Relaxed structures from a DFT study of Os on W's site at the 1/2⟨111⟩ edge dislocation in W (Im-3m)

They can include metastable forms and reference structures, such as a clean host or a free molecule. Learned potentials proposed many of the starting structures, and made any amorphous part.

The defect in the dipole's cell (OsW608), relaxed in PBEsol with the first 428 atoms held:
609
Lattice="39.8148 0 0 0.4843 31.2347 -2.5757 0 0 7.7272" pbc="T T T"
W 19.298 15.622 -1.289
W 0.711 15.689 -1.291
W 3.355 15.82 -1.294
W 16.659 15.759 -1.286
W 6.01 15.929 -1.294
W 14.012 15.882 -1.284
W 8.679 15.984 -1.291
W 11.351 15.967 -1.287
W 3.272 20.339 -1.292
W 16.762 20.297 -1.286
W 5.967 20.417 -1.292
W 11.377 20.444 -1.288
W 14.076 20.389 -1.286
W 8.672 20.455 -1.29
W 3.152 24.807 -1.289
W 16.925 24.777 -1.291
W 5.909 24.88 -1.291
W 8.663 24.918 -1.29
W 11.415 24.911 -1.289
W 14.168 24.861 -1.289
W 19.92 29.047 -1.291
W 40.011 29.091 -1.287
W 3.028 29.21 -1.289
W 17.08 29.177 -1.29
W 5.849 29.31 -1.29
W 14.257 29.289 -1.29
W 8.653 29.368 -1.291
W 11.45 29.361 -1.29
W 5.374 9.097 -0.057
W 7.901 9.272 -0.063
W 0.574 0.068 -0.001
W 17.627 0.074 -0.002
W 3.426 0.197 -0.001
W 14.772 0.211 -0.003
W 6.273 0.311 -0.003
W 11.928 0.324 0
W 9.102 0.365 -0.002
W 26.237 4.12 -0.001
W 29.012 4.095 0
W 31.789 4.123 0.001
W 23.455 4.192 0
W 34.573 4.195 0
W 20.657 4.295 0.002
W 37.372 4.295 -0.003
W 0.37 4.408 -0.006
W 17.84 4.415 0.005
W 3.21 4.536 -0.01
W 14.991 4.553 0.006
W 6.105 4.687 -0.01
W 12.079 4.715 -0.001
W 9.093 4.819 0
W 23.569 8.638 -0.002
W 26.292 8.576 -0.002
W 29.019 8.553 -0.001
W 31.748 8.574 0.001
W 34.474 8.634 0.002
W 20.855 8.729 0.001
W 37.193 8.722 -0.002
W 18.154 8.838 0.008
W 39.901 8.827 -0.008
W 2.76 8.949 -0.023
W 15.489 8.968 0.026
W 10.375 9.293 0.041
W 37.052 13.234 0.002
W 21.007 13.252 -0.003
W 18.364 13.384 -0.001
W 39.701 13.363 0
W 2.523 13.502 -0.004
W 15.731 13.528 0.002
W 5.157 13.643 -0.005
W 7.801 13.742 -0.004
W 13.098 13.666 0.002
W 10.452 13.753 0
W 18.472 17.949 0.001
W 2.43 18.047 -0.005
W 5.097 18.148 -0.005
W 15.82 18.071 0.002
W 7.779 18.21 -0.003
W 10.468 18.217 0
W 13.151 18.166 0.002
W 18.644 22.481 -0.005
W 2.308 22.552 -0.002
W 5.031 22.632 -0.004
W 15.933 22.578 -0.001
W 7.758 22.681 -0.003
W 10.486 22.687 -0.001
W 13.212 22.651 0
W 18.875 26.91 -0.005
W 2.158 26.983 0
W 16.072 27.02 -0.002
W 4.952 27.076 -0.002
W 7.733 27.134 -0.003
W 10.508 27.145 -0.002
W 13.285 27.104 -0.001
W 21.919 31.124 0
W 36.119 31.087 -0.002
W 38.972 31.217 -0.001
W 12.895 9.13 0.063
W 7.845 6.914 1.249
W 25.276 1.925 1.288
W 28.078 1.872 1.288
W 30.875 1.887 1.288
W 22.458 2.027 1.288
W 33.685 1.962 1.288
W 36.509 2.071 1.286
W 19.623 2.152 1.289
W 39.346 2.193 1.285
W 2.385 2.325 1.284
W 16.77 2.29 1.288
W 13.895 2.44 1.286
W 5.261 2.468 1.286
W 8.141 2.579 1.282
W 11.014 2.568 1.288
W 28.098 6.325 1.287
W 30.85 6.332 1.288
W 22.591 6.436 1.289
W 25.346 6.362 1.287
W 33.605 6.383 1.288
W 19.829 6.534 1.292
W 36.365 6.465 1.286
W 17.058 6.646 1.3
W 39.13 6.564 1.281
W 2.091 6.674 1.271
W 4.908 6.789 1.259
W 14.248 6.765 1.31
W 11.331 6.902 1.325
W 25.418 10.831 1.284
W 28.12 10.79 1.286
W 30.826 10.796 1.288
W 33.528 10.847 1.29
W 22.728 10.913 1.284
W 36.219 10.936 1.29
W 20.054 11.022 1.287
W 38.894 11.047 1.287
W 17.401 11.149 1.293
W 1.731 11.175 1.279
W 4.355 11.326 1.27
W 14.775 11.3 1.302
W 6.958 11.479 1.267
W 9.565 11.543 1.288
W 12.173 11.461 1.306
W 20.178 15.576 1.285
W 1.592 15.734 1.284
W 17.539 15.714 1.289
W 14.896 15.844 1.292
W 4.239 15.86 1.281
W 12.24 15.945 1.29
W 6.899 15.955 1.283
W 9.57 15.986 1.287
W 1.483 20.271 1.284
W 17.653 20.261 1.288
W 4.169 20.369 1.283
W 6.868 20.435 1.285
W 12.278 20.431 1.289
W 14.973 20.361 1.29
W 9.574 20.457 1.287
W 1.309 24.746 1.289
W 17.845 24.745 1.283
W 4.072 24.835 1.286
W 15.086 24.836 1.286
W 6.828 24.898 1.285
W 9.58 24.921 1.286
W 12.332 24.899 1.287
W 20.871 29.001 1.285
W 1.141 29.131 1.288
W 18.025 29.135 1.285
W 3.97 29.246 1.286
W 6.786 29.336 1.285
W 12.383 29.343 1.285
W 15.196 29.255 1.286
W 9.586 29.374 1.285
W 3.644 8.994 2.544
W 6.228 9.16 2.504
W 8.746 9.3 2.54
W 18.579 0.028 2.575
W 1.525 0.112 2.575
W 4.377 0.238 2.574
W 15.724 0.166 2.573
W 7.218 0.338 2.571
W 12.874 0.291 2.574
W 10.042 0.362 2.574
W 27.163 4.106 2.575
W 29.937 4.099 2.576
W 32.716 4.143 2.576
W 24.384 4.164 2.575
W 35.505 4.226 2.575
W 21.591 4.258 2.577
W 38.308 4.331 2.572
W 1.313 4.449 2.568
W 18.781 4.373 2.579
W 15.946 4.505 2.583
W 4.167 4.583 2.566
W 7.089 4.737 2.574
W 13.058 4.661 2.581
W 10.076 4.81 2.566
W 24.476 8.614 2.573
W 27.2 8.563 2.574
W 29.928 8.555 2.576
W 32.656 8.59 2.577
W 21.758 8.696 2.575
W 35.381 8.661 2.577
W 19.052 8.8 2.581
W 38.098 8.755 2.572
W 0.982 8.865 2.564
W 16.375 8.921 2.593
W 13.754 9.07 2.625
W 11.222 9.255 2.642
W 21.891 13.211 2.572
W 19.244 13.339 2.574
W 37.936 13.276 2.577
W 0.766 13.408 2.574
W 16.608 13.479 2.577
W 3.401 13.55 2.571
W 13.976 13.623 2.578
W 6.037 13.683 2.571
W 11.336 13.732 2.577
W 8.685 13.758 2.573
W 19.353 17.905 2.576
W 0.66 17.966 2.572
W 16.705 18.033 2.577
W 3.317 18.084 2.57
W 14.043 18.138 2.578
W 5.99 18.174 2.571
W 8.675 18.219 2.573
W 11.364 18.205 2.576
W 16.838 22.548 2.574
W 3.215 22.581 2.572
W 14.12 22.63 2.576
W 5.939 22.653 2.572
W 8.667 22.688 2.573
W 11.395 22.68 2.575
W 19.814 26.871 2.57
W 40.102 26.911 2.577
W 3.09 27.016 2.574
W 17.005 26.986 2.572
W 5.88 27.1 2.573
W 8.658 27.144 2.573
W 11.433 27.137 2.574
W 14.212 27.08 2.574
W 22.871 31.078 2.576
W 37.07 31.13 2.574
W 20.015 31.216 2.575
W 3.022 6.712 3.841
W 5.87 6.835 3.829
W 5.223 11.382 3.842
W 7.826 11.514 3.846
W 26.212 1.9 3.864
W 29.01 1.869 3.864
W 31.81 1.906 3.864
W 23.399 1.989 3.863
W 34.625 1.996 3.863
W 20.57 2.109 3.864
W 37.454 2.111 3.861
W 0.48 2.236 3.86
W 17.724 2.243 3.864
W 3.342 2.372 3.86
W 14.856 2.39 3.862
W 6.223 2.512 3.862
W 11.973 2.532 3.86
W 9.099 2.584 3.859
W 26.263 6.345 3.862
W 29.015 6.322 3.863
W 31.768 6.345 3.864
W 23.51 6.408 3.863
W 34.524 6.407 3.863
W 20.75 6.499 3.866
W 37.286 6.497 3.86
W 0.238 6.599 3.854
W 17.984 6.607 3.872
W 15.193 6.724 3.884
W 8.96 6.919 3.85
W 12.319 6.864 3.899
W 26.318 10.813 3.861
W 29.022 10.786 3.862
W 31.728 10.808 3.864
W 23.624 10.882 3.859
W 34.427 10.874 3.866
W 20.943 10.983 3.861
W 37.113 10.971 3.865
W 18.283 11.105 3.866
W 39.78 11.088 3.86
W 2.609 11.222 3.852
W 15.648 11.246 3.874
W 13.041 11.413 3.883
W 10.437 11.53 3.874
W 39.646 15.643 3.862
W 18.419 15.668 3.863
W 2.473 15.778 3.858
W 15.778 15.802 3.867
W 5.124 15.897 3.857
W 13.127 15.916 3.867
W 7.788 15.974 3.86
W 10.46 15.981 3.864
W 18.542 20.222 3.863
W 2.377 20.306 3.859
W 15.868 20.331 3.865
W 5.068 20.395 3.859
W 7.77 20.447 3.861
W 13.178 20.412 3.865
W 10.476 20.453 3.863
W 18.767 24.71 3.857
W 2.231 24.778 3.863
W 16.005 24.808 3.861
W 4.99 24.859 3.861
W 7.746 24.911 3.861
W 10.498 24.919 3.862
W 13.25 24.882 3.862
W 39.063 29.049 3.864
W 18.971 29.092 3.86
W 2.086 29.171 3.863
W 16.137 29.217 3.861
W 4.91 29.28 3.861
W 13.319 29.319 3.861
W 7.72 29.356 3.861
W 10.518 29.371 3.861
W 16.676 0.12 5.149
W 5.325 0.277 5.149
W 13.822 0.253 5.149
W 8.161 0.356 5.148
W 36.438 4.259 5.149
W 39.246 4.369 5.146
W 2.259 4.491 5.142
W 5.133 4.634 5.141
W 11.078 4.768 5.137
W 25.384 8.593 5.149
W 39.001 8.79 5.146
W 1.873 8.905 5.135
W 4.513 9.043 5.108
W 7.064 9.223 5.073
W 22.777 13.173 5.147
W 20.125 13.295 5.148
W 1.645 13.455 5.149
W 4.278 13.598 5.146
W 6.918 13.717 5.147
W 1.544 18.008 5.147
W 4.206 18.118 5.146
W 6.884 18.195 5.147
W 17.742 22.515 5.148
W 4.122 22.608 5.147
W 6.848 22.669 5.148
W 17.939 26.949 5.147
W 6.806 27.119 5.148
W 9.583 27.148 5.149
W 15.141 27.052 5.149
W 39.438 0.025 5.15
W 2.475 0.155 5.151
W 10.984 0.347 5.151
W 25.311 4.14 5.151
W 28.088 4.098 5.151
W 30.863 4.108 5.152
W 22.524 4.224 5.152
W 33.644 4.167 5.151
W 19.72 4.334 5.154
W 16.896 4.459 5.158
W 14.028 4.606 5.156
W 8.095 4.783 5.159
W 28.11 8.556 5.15
W 30.838 8.562 5.152
W 33.565 8.611 5.153
W 22.663 8.666 5.15
W 36.287 8.69 5.151
W 19.952 8.763 5.154
W 17.263 8.878 5.163
W 14.616 9.017 5.187
W 12.057 9.2 5.225
W 9.556 9.3 5.156
W 38.819 13.319 5.152
W 17.486 13.431 5.151
W 14.854 13.577 5.154
W 12.218 13.703 5.154
W 9.568 13.762 5.15
W 17.589 17.992 5.153
W 14.932 18.106 5.154
W 9.572 18.221 5.15
W 12.259 18.189 5.153
W 1.403 22.52 5.151
W 15.027 22.606 5.151
W 9.577 22.69 5.15
W 12.304 22.668 5.151
W 1.223 26.947 5.152
W 4.022 27.047 5.15
W 12.358 27.123 5.15
W 23.822 31.034 5.152
W 20.968 31.17 5.151
W 38.021 31.173 5.15
W 27.145 1.883 6.44
W 29.943 1.875 6.44
W 32.746 1.932 6.439
W 24.338 1.955 6.439
W 35.567 2.032 6.438
W 21.515 2.067 6.44
W 18.675 2.197 6.44
W 38.399 2.151 6.436
W 1.431 2.28 6.436
W 15.814 2.339 6.439
W 4.301 2.42 6.437
W 12.933 2.49 6.436
W 7.182 2.55 6.436
W 10.057 2.582 6.439
W 27.181 6.332 6.438
W 29.933 6.325 6.439
W 24.428 6.383 6.439
W 32.686 6.362 6.44
W 35.444 6.435 6.438
W 21.671 6.467 6.441
W 38.208 6.53 6.435
W 1.163 6.636 6.426
W 18.907 6.569 6.446
W 3.961 6.749 6.413
W 6.849 6.882 6.393
W 27.219 10.799 6.437
W 29.924 10.788 6.439
W 32.629 10.825 6.441
W 21.835 10.947 6.436
W 24.52 10.855 6.435
W 35.324 10.903 6.442
W 38.005 11.008 6.439
W 0.849 11.131 6.433
W 19.167 11.063 6.44
W 16.523 11.196 6.447
W 3.483 11.273 6.424
W 6.089 11.435 6.417
W 8.694 11.537 6.429
W 16.128 6.685 6.456
W 13.293 6.811 6.466
W 10.273 6.922 6.451
W 13.906 11.357 6.457
W 11.304 11.501 6.455
W 29.915 19.698 -1.286
W 27.311 19.761 -1.313
W 32.518 19.799 -1.264
W 24.707 19.904 -1.308
W 35.123 19.962 -1.274
W 22.084 20.053 -1.297
W 37.752 20.11 -1.284
W 0.594 20.234 -1.29
W 19.434 20.182 -1.29
W 28.22 24.31 -1.324
W 25.278 24.444 -1.314
W 34.625 24.488 -1.266
W 22.46 24.559 -1.307
W 37.43 24.606 -1.276
W 0.388 24.714 -1.285
W 19.687 24.673 -1.296
W 28.532 28.65 -1.291
W 31.397 28.67 -1.284
W 25.652 28.764 -1.287
W 34.278 28.809 -1.289
W 22.774 28.91 -1.29
W 37.157 28.96 -1.287
W 31.72 24.332 -1.248
W 26.581 22.071 -0.073
W 29.023 13.024 -0.002
W 31.712 13.045 0.002
W 23.665 13.141 -0.005
W 26.337 13.058 -0.004
W 34.389 13.124 0.003
W 29.035 17.489 0
W 31.688 17.511 -0.002
W 26.386 17.554 -0.002
W 34.325 17.638 0.003
W 23.751 17.679 -0.005
W 21.116 17.817 -0.002
W 36.956 17.783 0.001
W 39.594 17.922 -0.002
W 29.089 21.931 -0.044
W 23.999 22.237 -0.035
W 34.1 22.189 0.047
W 36.731 22.335 0.015
W 21.341 22.366 -0.013
W 39.412 22.453 0.004
W 30.456 26.409 -0.002
W 27.48 26.488 0.004
W 33.44 26.59 0.006
W 24.547 26.652 -0.01
W 36.327 26.748 0.007
W 21.693 26.787 -0.009
W 39.162 26.874 0.003
W 27.611 30.896 -0.002
W 30.433 30.878 0.001
W 24.77 30.995 0
W 33.263 30.956 0.002
W 31.561 22.002 0.096
W 25.471 15.335 1.281
W 28.136 15.265 1.285
W 30.808 15.266 1.288
W 33.476 15.339 1.292
W 22.821 15.447 1.283
W 36.125 15.462 1.291
W 38.767 15.597 1.288
W 28.178 19.727 1.275
W 30.784 19.722 1.296
W 25.576 19.856 1.267
W 33.387 19.851 1.312
W 22.961 20.007 1.275
W 35.997 20.015 1.298
W 20.319 20.14 1.284
W 38.635 20.153 1.29
W 29.339 24.27 1.29
W 26.241 24.403 1.251
W 32.72 24.387 1.325
W 23.392 24.522 1.266
W 35.569 24.53 1.306
W 20.61 24.636 1.277
W 38.357 24.644 1.296
W 29.487 28.645 1.287
W 26.613 28.719 1.289
W 32.355 28.71 1.289
W 23.73 28.863 1.286
W 35.242 28.863 1.287
W 38.111 29.005 1.289
W 27.436 22.033 2.496
W 24.874 22.191 2.529
W 27.231 13.04 2.572
W 29.919 13.024 2.575
W 24.553 13.108 2.571
W 32.606 13.067 2.578
W 35.28 13.156 2.579
W 27.267 17.521 2.573
W 29.917 17.485 2.575
W 24.628 17.633 2.57
W 32.564 17.555 2.576
W 35.201 17.686 2.578
W 21.994 17.771 2.573
W 37.833 17.831 2.576
Os 29.908 21.87 2.584
W 34.966 22.244 2.61
W 22.234 22.326 2.557
W 19.547 22.443 2.569
W 37.618 22.378 2.586
W 0.5 22.488 2.577
W 28.482 26.431 2.587
W 31.457 26.456 2.567
W 25.512 26.602 2.565
W 34.411 26.649 2.583
W 22.64 26.744 2.566
W 37.276 26.792 2.582
W 28.553 30.88 2.574
W 31.373 30.895 2.578
W 25.72 30.956 2.575
W 34.212 30.996 2.576
W 32.389 22.078 2.652
W 26.442 19.804 3.835
W 23.835 19.958 3.848
W 27.195 24.356 3.821
W 24.328 24.486 3.839
W 21.533 24.598 3.85
W 26.357 15.304 3.858
W 29.027 15.257 3.861
W 31.699 15.285 3.865
W 23.703 15.407 3.858
W 34.359 15.378 3.868
W 21.059 15.533 3.86
W 37.006 15.506 3.866
W 29.045 19.701 3.86
W 31.651 19.755 3.877
W 34.252 19.911 3.88
W 21.202 20.098 3.856
W 36.873 20.064 3.871
W 39.52 20.194 3.863
W 30.68 24.262 3.863
W 33.676 24.446 3.892
W 36.501 24.569 3.879
W 39.279 24.679 3.869
W 30.441 28.65 3.867
W 27.573 28.68 3.863
W 24.69 28.814 3.863
W 33.317 28.757 3.863
W 36.201 28.913 3.864
W 21.819 28.957 3.861
W 28.126 13.028 5.149
W 25.445 13.082 5.147
W 25.505 17.591 5.145
W 22.872 17.725 5.147
W 28.256 21.965 5.063
W 25.731 22.135 5.089
W 23.118 22.282 5.127
W 20.447 22.405 5.142
W 26.487 26.548 5.147
W 23.59 26.699 5.141
W 20.751 26.83 5.144
W 30.816 13.033 5.153
W 33.499 13.092 5.154
W 36.167 13.194 5.155
W 28.145 17.489 5.152
W 30.799 17.499 5.15
W 33.444 17.595 5.15
W 36.077 17.735 5.154
W 20.236 17.862 5.151
W 38.713 17.877 5.15
W 30.722 21.944 5.214
W 33.237 22.131 5.211
W 35.843 22.291 5.175
W 38.514 22.416 5.158
W 29.481 26.396 5.152
W 32.454 26.524 5.152
W 35.374 26.701 5.159
W 38.221 26.834 5.156
W 26.666 30.922 5.15
W 29.492 30.872 5.151
W 32.317 30.921 5.154
W 35.162 31.039 5.151
W 27.247 15.284 6.436
W 29.917 15.253 6.438
W 32.587 15.311 6.442
W 24.586 15.369 6.434
W 35.243 15.419 6.442
W 21.94 15.49 6.435
W 37.887 15.551 6.441
